Relaxed structures: P4/mmm MnPt(110) on Fm-3m La(110)

4 cells of MnPt(110) on 3 of La(110), with [001] along [1-10]; the film is strained by +1.8% and −1.4% in the plane and −0.2% along its normal. The learned potential PET-MAD placed the film on the substrate, for up to three pairs of terminations. DFT then relaxed up to 6 Å on each side of the interface, with the rest of the substrate held and the rest of the film rigid, and the same atoms of each slab alone.

The strained slab of P4/mmm MnPt(110) alone (24 Mn and 24 Pt atoms), relaxed in r2SCAN+rVV10:
48
Lattice="3.7156 0 0 0 15.7641 0 0 0 23.04" pbc="T T F"
Mn 2.236 1.275 6.462
Mn 2.236 5.216 6.462
Mn 2.236 9.157 6.462
Mn 2.236 13.098 6.462
Pt 0.375 3.246 6.63
Pt 0.375 7.187 6.63
Pt 0.375 11.128 6.63
Pt 0.375 15.069 6.63
Pt 0.376 1.276 8.546
Mn 2.234 3.247 8.506
Pt 0.376 5.217 8.546
Mn 2.234 7.188 8.506
Pt 0.376 9.158 8.546
Mn 2.234 11.129 8.506
Pt 0.376 13.099 8.546
Mn 2.234 15.07 8.506
Mn 2.234 1.276 10.517
Pt 0.377 3.246 10.524
Mn 2.234 5.217 10.517
Pt 0.377 7.187 10.524
Mn 2.234 9.158 10.517
Pt 0.377 11.128 10.524
Mn 2.234 13.099 10.517
Pt 0.377 15.069 10.524
Pt 0.377 1.276 12.516
Mn 2.234 3.246 12.516
Pt 0.377 5.217 12.516
Mn 2.234 7.187 12.516
Pt 0.377 9.158 12.516
Mn 2.234 11.128 12.516
Pt 0.377 13.099 12.516
Mn 2.234 15.069 12.516
Mn 2.234 1.276 14.509
Pt 0.377 3.246 14.509
Mn 2.234 5.217 14.509
Pt 0.377 7.187 14.509
Mn 2.234 9.158 14.509
Pt 0.377 11.128 14.509
Mn 2.234 13.099 14.509
Pt 0.377 15.069 14.509
Pt 0.377 1.276 16.502
Mn 2.234 3.246 16.502
Pt 0.377 5.217 16.502
Mn 2.234 7.187 16.502
Pt 0.377 9.158 16.502
Mn 2.234 11.128 16.502
Pt 0.377 13.099 16.502
Mn 2.234 15.069 16.502
